Relaxed surfaces of V2AlO4 (P21/m)

Miller indices refer to the conventional cell with roughly a = 5.8 Å, b = 3.0 Å, c = 16.4 Å, beta = 90.2°. A slab's termination, or an adsorbate's site, needn't be the most stable one. Unless it was free, the lattice is the bulk crystal's, which may come from another functional.

A (210) slab (24 Al, 96 O and 48 V atoms, net moment 1.4 μB), relaxed in r2SCAN:
168
Lattice="8.4386 0 0 0.0493 16.2948 0 0 0 27.1026" pbc="T T F"
O 8.253 10.961 8.055
O 3.147 11.087 8.222
O 7.436 15.482 8.203
O 1.468 5.289 8.3
O 5.384 9.113 8.347
O 1.119 13.362 8.266
V 5.475 15.245 8.321
O 5.28 0.958 8.358
V 3.23 1.245 8.373
O 1.037 1.289 8.395
O 7.377 3.144 8.394
O 5.171 5.2 8.404
O 3.298 6.942 8.416
Al 1.521 10.495 8.431
V 3.16 13.218 8.415
O 5.195 13.364 8.399
O 3.261 15.328 8.356
V 1.066 15.363 8.357
O 1.11 8.78 8.483
V 7.341 9.159 8.504
V 7.326 1.212 8.555
O 3.078 3.299 8.585
V 0.979 3.388 8.606
O 7.321 7.285 8.563
Al 3.338 5.119 8.668
V 5.257 7.162 8.675
Al 1.566 7.018 8.8
Al 8.427 12.372 9.147
Al 6.286 4.169 9.324
Al 4.268 10.13 9.283
O 1.171 11.283 10.145
O 5.433 11.069 10.264
V 5.325 13.07 10.319
O 7.405 13.191 10.295
V 7.479 15.261 10.269
V 1.052 1.234 10.45
V 5.313 1.174 10.398
O 7.416 5.062 10.391
O 3.169 9.351 10.442
O 3.233 13.187 10.403
V 3.201 15.219 10.412
O 5.34 15.26 10.384
O 1.125 15.463 10.403
O 7.409 1.025 10.511
O 3.176 1.064 10.452
O 5.32 3.193 10.504
O 3.335 5.129 10.491
V 7.376 7.049 10.534
O 1.019 7.117 10.512
O 5.355 7.12 10.522
O 7.447 9.103 10.482
O 1.122 3.231 10.566
V 3.234 3.183 10.624
V 1.104 9.119 10.619
Al 2.167 12.152 11.375
Al 0.024 4.232 11.541
Al 4.239 6.196 11.534
Al 6.378 10.142 11.463
V 3.297 9.254 12.416
O 7.557 11.066 12.402
O 3.232 11.262 12.446
O 1.135 13.13 12.421
V 7.485 13.085 12.422
O 5.391 13.154 12.394
O 7.501 15.269 12.413
O 1.123 0.97 12.511
O 5.347 1.115 12.54
O 7.542 7.031 12.454
V 1.193 15.176 12.461
V 5.372 15.213 12.523
O 3.28 15.4 12.478
V 3.204 1.176 12.574
V 7.485 1.177 12.569
O 3.265 3.199 12.645
O 7.451 3.219 12.603
V 5.359 3.273 12.585
O 1.15 5.087 12.575
O 5.334 5.264 12.577
V 1.139 7.093 12.564
O 3.228 7.222 12.58
O 1.204 9.137 12.612
O 5.269 9.368 12.561
Al 4.352 12.183 13.449
Al 6.45 6.229 13.544
Al 0.109 10.159 13.558
Al 2.206 4.205 13.654
O 1.289 7.02 14.542
O 5.355 7.251 14.491
O 3.33 9.166 14.523
V 5.419 9.295 14.539
O 1.224 11.124 14.525
O 5.408 11.3 14.528
V 1.2 13.115 14.518
O 3.293 13.189 14.457
O 7.546 13.169 14.499
V 3.354 15.212 14.529
V 7.512 15.21 14.534
O 3.279 0.988 14.624
V 1.186 1.175 14.579
V 5.365 1.212 14.641
O 7.455 9.356 14.649
O 1.211 15.273 14.562
O 5.435 15.418 14.591
O 7.496 1.119 14.689
O 1.168 3.234 14.709
O 5.424 3.258 14.682
V 7.512 3.303 14.68
O 3.327 5.126 14.657
O 7.44 5.322 14.701
V 3.262 7.134 14.686
Al 0.181 6.246 15.639
Al 2.32 10.192 15.568
Al 6.535 12.155 15.561
Al 4.392 4.236 15.727
V 5.454 7.269 16.484
V 3.325 13.205 16.479
O 5.436 13.157 16.536
O 7.55 7.285 16.621
O 1.204 9.267 16.58
O 5.54 9.271 16.591
V 7.621 9.338 16.568
O 3.223 11.259 16.612
O 1.238 13.195 16.598
O 7.588 15.363 16.591
O 5.433 0.924 16.699
O 1.218 1.128 16.718
V 3.357 1.168 16.691
O 3.325 3.2 16.7
O 3.39 7.037 16.661
O 7.581 11.326 16.712
V 1.246 15.214 16.704
V 5.507 15.154 16.653
O 3.383 15.324 16.651
V 7.518 1.127 16.833
O 7.592 3.197 16.807
V 1.233 3.318 16.783
O 1.126 5.319 16.839
O 5.387 5.104 16.957
Al 2.29 6.258 17.819
Al 0.273 12.219 17.778
Al 6.57 4.016 17.955
Al 4.993 9.37 18.303
V 1.301 9.226 18.427
Al 3.221 11.269 18.434
O 7.676 9.103 18.54
V 5.58 12.999 18.497
O 3.481 13.089 18.518
V 7.671 15.176 18.547
V 7.656 7.229 18.599
O 5.449 7.607 18.619
V 5.493 1.024 18.745
O 3.298 1.06 18.747
O 1.364 3.024 18.704
V 3.399 3.17 18.687
Al 5.038 5.893 18.672
O 3.261 9.446 18.687
O 1.388 11.188 18.698
O 7.62 13.244 18.709
V 3.328 15.143 18.729
O 5.522 15.099 18.708
O 1.279 15.43 18.744
V 1.084 1.143 18.782
O 5.439 3.026 18.836
O 1.175 7.275 18.756
O 5.09 11.099 18.802
O 7.562 0.906 18.9
O 3.411 5.301 18.88
O 6.744 5.426 19.048

A (001) slab (8 Al, 32 O and 16 V atoms), relaxed in r2SCAN:
56
Lattice="5.8355 0 0 -0.0923 6.006 0 0 0 29.0103" pbc="T T F"
O 0.66 2.197 7.154
O 0.614 5.2 7.154
V 2.095 0.707 7.491
O 3.645 2.248 7.536
V 2.049 3.71 7.491
O 3.599 5.251 7.536
V 5.178 0.707 7.555
V 5.132 3.71 7.555
O 2.296 0.849 9.528
O 5.18 0.842 9.536
O 5.134 3.845 9.536
O 2.25 3.852 9.528
V 3.72 2.355 9.601
V 3.674 5.358 9.601
Al 0.831 0.838 10.525
Al 0.785 3.841 10.525
O 0.765 2.338 11.43
O 0.719 5.341 11.43
O 3.731 2.35 11.638
O 3.685 5.353 11.638
Al 3.717 0.848 12.582
Al 3.671 3.851 12.582
O 2.167 0.831 13.414
V 0.843 2.374 13.441
O 2.121 3.834 13.414
V 0.797 5.377 13.441
O 5.234 0.871 13.548
O 5.187 3.874 13.548
O 0.694 2.338 15.462
O 0.648 5.341 15.462
V 5.085 0.835 15.569
O 3.761 2.378 15.596
V 5.039 3.838 15.569
O 3.715 5.381 15.596
Al 2.21 2.361 16.428
Al 2.164 5.364 16.428
O 2.197 0.859 17.372
O 2.151 3.862 17.372
O 5.163 0.871 17.58
O 5.117 3.874 17.58
Al 5.097 2.371 18.485
Al 5.051 5.374 18.485
V 2.208 0.854 19.41
V 2.161 3.857 19.41
O 0.747 2.366 19.474
O 3.631 2.36 19.483
O 0.701 5.369 19.474
O 3.585 5.363 19.483
O 2.283 0.961 21.475
V 0.75 2.502 21.455
V 3.833 2.502 21.52
O 2.237 3.964 21.475
V 0.704 5.505 21.455
V 3.786 5.505 21.52
O 5.268 1.012 21.856
O 5.221 4.015 21.856

A (001) slab (8 Al, 32 O and 16 V atoms), relaxed in r2SCAN:
56
Lattice="5.8355 0 0 -0.0923 6.006 0 0 0 28.9549" pbc="T T F"
O 0.636 2.361 7.337
O 3.794 2.392 7.329
O 0.59 5.364 7.335
O 3.748 5.396 7.328
V 5.162 0.868 7.517
V 5.117 3.87 7.517
Al 2.218 2.378 8.171
Al 2.172 5.381 8.169
O 2.238 0.875 9.145
O 2.19 3.88 9.144
O 5.137 0.877 9.443
O 5.091 3.88 9.443
Al 5.109 2.378 10.354
Al 5.062 5.381 10.355
V 2.224 0.866 11.181
V 2.179 3.87 11.182
O 0.763 2.377 11.296
O 3.643 2.373 11.326
O 0.718 5.38 11.294
O 3.598 5.378 11.329
V 0.803 2.48 13.323
V 0.75 5.482 13.321
O 2.297 0.961 13.362
V 3.784 2.483 13.378
O 2.251 3.969 13.363
V 3.743 5.486 13.38
O 5.247 0.984 13.554
O 5.201 3.981 13.553
O 0.819 2.431 15.4
O 0.773 5.44 15.402
V 2.283 0.932 15.576
V 5.263 0.935 15.632
O 3.769 2.454 15.593
V 2.231 3.935 15.575
V 5.224 3.939 15.634
O 3.723 5.452 15.592
O 2.423 1.042 17.629
O 2.376 4.043 17.626
O 5.303 1.038 17.659
O 5.256 4.041 17.661
V 3.842 2.548 17.774
V 3.795 5.551 17.773
Al 0.958 1.037 18.6
Al 0.912 4.04 18.6
O 0.93 2.538 19.512
O 0.883 5.541 19.512
O 3.829 2.54 19.81
O 3.784 5.541 19.811
Al 3.848 1.037 20.784
Al 3.802 4.04 20.785
V 0.905 2.547 21.438
V 0.857 5.551 21.438
O 2.272 1.023 21.626
O 5.43 1.053 21.618
O 2.226 4.025 21.627
O 5.384 4.057 21.619

A (100) slab (16 Al, 64 O and 32 V atoms, net moment 1.9 μB), relaxed in r2SCAN:
112
Lattice="6.0067 0 0 0.2038 16.2936 0 0 0 24.9444" pbc="T T F"
O 5.342 4.913 7.01
O 2.337 4.975 7.03
V 1.936 15.28 7.136
V 4.936 15.276 7.138
O 2.279 0.735 7.43
O 5.285 0.731 7.43
V 5.346 7.157 7.505
O 2.455 8.798 7.524
O 5.464 8.894 7.457
O 2.496 13.527 7.462
O 5.496 13.523 7.467
V 2.355 7.074 7.59
Al 0.827 4.628 7.819
Al 3.85 4.625 7.814
O 0.958 11.077 8.584
O 3.945 11.07 8.585
V 0.718 1.117 8.677
V 3.723 1.117 8.683
O 0.827 6.327 8.696
O 3.857 6.327 8.7
Al 2.45 10.107 8.697
Al 5.457 10.129 8.682
V 0.93 13.113 8.685
V 3.928 13.111 8.687
O 0.843 3.245 8.925
O 3.836 3.248 8.926
O 1.08 15.276 8.924
O 4.083 15.274 8.927
O 2.425 13.148 10.156
O 5.433 13.144 10.154
O 2.235 1.092 10.258
O 5.245 1.09 10.259
O 2.429 9.274 10.289
O 5.453 9.286 10.279
V 2.544 15.207 10.33
V 5.548 15.204 10.329
V 2.327 3.186 10.405
V 5.332 3.184 10.404
O 2.339 5.188 10.539
O 5.348 5.183 10.549
Al 0.839 6.079 10.476
Al 3.847 6.069 10.478
V 0.86 9.23 11.58
V 3.872 9.219 11.601
O 3.93 11.239 11.641
Al 2.429 12.157 11.617
Al 5.43 12.157 11.618
O 0.927 11.236 11.653
V 0.716 1.131 11.761
V 3.719 1.132 11.757
O 0.865 7.206 11.832
O 3.861 7.187 11.834
O 1.016 15.36 11.786
O 4.022 15.361 11.785
O 0.792 3.135 11.853
O 3.796 3.137 11.851
O 2.342 9.087 13.113
O 5.353 9.106 13.11
O 2.415 13.158 13.091
O 5.418 13.156 13.093
O 2.191 0.934 13.158
O 5.192 0.932 13.159
V 2.491 15.163 13.183
V 5.495 15.162 13.187
Al 0.778 4.137 13.327
Al 3.784 4.137 13.327
O 2.28 5.058 13.292
O 5.284 5.055 13.303
V 5.342 7.074 13.344
V 2.348 7.063 13.364
O 0.868 11.105 14.406
O 3.866 11.111 14.395
Al 2.369 10.214 14.468
Al 5.367 10.225 14.467
V 0.881 13.108 14.539
V 3.882 13.11 14.541
V 0.664 1.087 14.615
V 3.666 1.089 14.616
O 0.778 7.019 14.655
O 3.761 7.007 14.665
O 0.972 15.202 14.686
O 3.968 15.203 14.685
O 0.782 3.146 14.788
O 3.781 3.149 14.79
O 2.127 1.018 16.02
O 5.131 1.019 16.017
O 2.364 13.049 16.019
O 5.378 13.046 16.018
Al 0.758 6.187 16.247
O 2.38 9.966 16.248
O 5.357 9.966 16.244
V 2.277 3.181 16.259
V 5.286 3.183 16.257
Al 3.757 6.165 16.262
V 2.489 15.177 16.267
V 5.491 15.176 16.261
O 2.249 5.217 16.36
O 5.269 5.224 16.359
Al 2.38 11.666 17.125
Al 5.364 11.669 17.131
O 0.752 7.495 17.421
V 3.868 9.136 17.439
V 0.852 9.219 17.354
O 0.712 2.767 17.483
O 3.717 2.771 17.478
O 3.75 7.399 17.488
O 0.928 15.558 17.514
O 3.929 15.562 17.515
V 1.271 1.014 17.808
V 4.278 1.017 17.806
O 0.87 11.319 17.914
O 3.871 11.381 17.934

A (110) slab (32 Al, 128 O and 64 V atoms), relaxed in r2SCAN with the first 86 atoms held:
224
Lattice="13.2078 0 0 -0.0297 16.2949 0 0 0 25.8852" pbc="T T F"
V 5.03 1.139 11.22
V 11.634 1.139 11.22
O 5.046 7.088 11.232
O 11.649 7.088 11.232
O 5.042 11.028 11.204
O 11.646 11.028 11.204
Al 1.725 12.157 11.213
Al 8.329 12.157 11.213
V 5.019 13.061 11.186
V 11.623 13.061 11.186
O 4.996 15.222 11.276
O 11.6 15.222 11.276
O 4.955 3.2 11.355
O 11.558 3.2 11.355
O 0.408 0.956 11.896
O 7.012 0.956 11.896
O 0.45 9.131 11.863
O 7.054 9.131 11.863
O 0.407 13.148 11.867
O 7.011 13.148 11.867
V 0.418 15.171 11.944
V 7.022 15.171 11.944
O 0.381 5.117 11.962
O 6.985 5.117 11.962
Al 3.673 6.264 11.97
Al 10.277 6.264 11.97
V 0.323 7.113 12.012
V 6.927 7.113 12.012
V 2.46 9.263 12.518
V 9.064 9.263 12.518
V 2.366 1.204 12.587
V 8.97 1.204 12.587
Al 5.715 10.111 12.56
Al 12.319 10.111 12.56
O 2.402 11.258 12.568
O 9.006 11.258 12.568
O 2.376 15.419 12.634
O 8.98 15.419 12.634
O 2.377 3.228 12.663
O 8.98 3.228 12.663
O 2.334 7.244 12.667
O 8.938 7.244 12.667
O 4.433 13.175 13.175
O 11.037 13.175 13.175
O 4.392 1.154 13.254
O 10.996 1.154 13.254
V 4.369 3.314 13.345
V 10.973 3.314 13.345
Al 1.059 4.218 13.318
Al 7.663 4.218 13.318
O 4.346 5.347 13.327
O 10.949 5.347 13.327
O 4.342 9.287 13.299
O 10.946 9.287 13.299
V 4.358 15.236 13.31
V 10.961 15.236 13.31
V 6.425 13.101 13.839
V 13.029 13.101 13.839
V 6.437 1.179 13.874
V 13.041 1.179 13.874
O 6.452 7.128 13.885
O 13.056 7.128 13.885
O 6.449 11.069 13.857
O 13.053 11.069 13.857
Al 3.132 12.197 13.866
Al 9.735 12.197 13.866
O 6.403 15.262 13.93
O 13.006 15.262 13.93
O 6.361 3.24 14.009
O 12.965 3.24 14.009
O 1.814 0.996 14.55
O 8.418 0.996 14.55
O 1.857 9.171 14.517
O 8.461 9.171 14.517
O 1.814 13.188 14.52
O 8.418 13.188 14.52
O 1.788 5.157 14.616
O 8.392 5.157 14.616
Al 5.08 6.304 14.623
Al 11.683 6.304 14.623
V 1.825 15.211 14.597
V 8.428 15.211 14.597
V 1.73 7.153 14.665
V 8.334 7.153 14.665
V 3.867 9.303 15.171
V 10.471 9.303 15.171
O 6.3 15.458 7.217
O 12.904 15.458 7.217
O 6.286 3.077 7.29
O 12.89 3.077 7.29
V 6.332 0.995 7.504
V 12.936 0.995 7.504
O 1.666 1.242 7.891
O 8.27 1.242 7.891
O 1.721 13.243 7.859
O 8.325 13.243 7.859
V 1.612 15.299 7.948
V 8.216 15.299 7.948
V 1.518 3.47 8.021
V 8.122 3.47 8.021
O 1.746 5.211 7.968
O 8.349 5.211 7.968
Al 5.042 3.827 8.197
Al 11.646 3.827 8.197
V 3.543 1.005 8.537
V 10.147 1.005 8.537
O 3.508 3.123 8.537
O 10.112 3.123 8.537
O 3.68 7.133 8.636
O 10.284 7.133 8.636
O 3.826 11.183 8.564
O 10.43 11.183 8.564
V 3.557 12.937 8.609
V 10.161 12.937 8.609
Al 0.464 12.504 8.735
Al 7.068 12.504 8.735
O 3.585 15.169 8.687
O 10.189 15.169 8.687
O 5.554 13.231 9.089
O 12.158 13.231 9.089
V 5.629 15.27 9.093
V 12.233 15.27 9.093
O 5.519 1.03 9.258
O 12.123 1.03 9.258
O 5.592 5.046 9.271
O 12.196 5.046 9.271
Al 2.298 6.269 9.268
Al 8.901 6.269 9.268
V 5.341 7.159 9.314
V 11.944 7.159 9.314
O 5.675 9.08 9.273
O 12.279 9.08 9.273
O 1.001 11.301 9.831
O 7.605 11.301 9.831
V 0.946 1.149 9.939
V 7.55 1.149 9.939
O 0.944 3.199 9.939
O 7.547 3.199 9.939
O 0.907 7.207 9.931
O 7.511 7.207 9.931
V 0.963 9.221 9.941
V 7.567 9.221 9.941
Al 4.324 10.083 9.854
Al 10.928 10.083 9.854
O 0.975 15.352 9.923
O 7.578 15.352 9.923
O 3.007 1.141 10.547
O 9.611 1.141 10.547
O 2.993 13.19 10.531
O 9.597 13.19 10.531
O 2.878 9.34 10.599
O 9.481 9.34 10.599
V 2.938 3.306 10.671
V 9.542 3.306 10.671
Al 6.261 4.204 10.683
Al 12.865 4.204 10.683
O 2.929 5.326 10.66
O 9.533 5.326 10.66
V 2.949 15.244 10.655
V 9.553 15.244 10.655
Al 0.462 10.094 15.16
Al 7.066 10.094 15.16
O 3.824 11.318 15.227
O 10.428 11.318 15.227
O 3.792 15.51 15.221
O 10.395 15.51 15.221
V 3.833 1.288 15.324
V 10.436 1.288 15.324
O 3.731 7.294 15.273
O 10.335 7.294 15.273
O 3.826 3.33 15.375
O 10.43 3.33 15.375
O 5.822 13.23 15.844
O 12.425 13.23 15.844
O 5.873 1.22 15.882
O 12.477 1.22 15.882
V 5.852 3.497 15.981
V 12.456 3.497 15.981
Al 2.447 4.27 16.031
Al 9.051 4.27 16.031
O 5.848 9.013 16.006
O 12.452 9.013 16.006
V 5.755 15.319 15.986
V 12.359 15.319 15.986
O 5.866 5.708 16.078
O 12.469 5.708 16.078
V 1.229 13.056 16.434
V 7.833 13.056 16.434
V 1.212 1.283 16.457
V 7.816 1.283 16.457
O 1.184 10.953 16.506
O 7.788 10.953 16.506
O 1.116 15.256 16.516
O 7.72 15.256 16.516
O 1.197 3.149 16.589
O 7.801 3.149 16.589
Al 4.457 12.316 16.582
Al 11.061 12.316 16.582
O 1.387 7.682 16.786
O 7.991 7.682 16.786
Al 6.286 7.259 16.863
Al 12.89 7.259 16.864
O 2.988 0.926 17.083
O 9.592 0.926 17.083
O 3.146 13.373 17.118
O 9.75 13.373 17.118
V 3.234 15.283 17.111
V 9.838 15.283 17.111
O 2.956 5.37 17.267
O 9.56 5.37 17.267
V 3.342 7.111 17.251
V 9.946 7.11 17.251
O 3.341 9.241 17.258
O 9.945 9.241 17.258
Al 1.629 9.51 17.49
Al 8.233 9.51 17.49
O 5.016 11.35 17.892
O 11.62 11.35 17.892
O 5.041 7.501 18.046
O 11.645 7.501 18.046
V 5.305 9.596 17.976
V 11.909 9.596 17.976
O 0.392 9.39 18.673
O 6.995 9.39 18.673
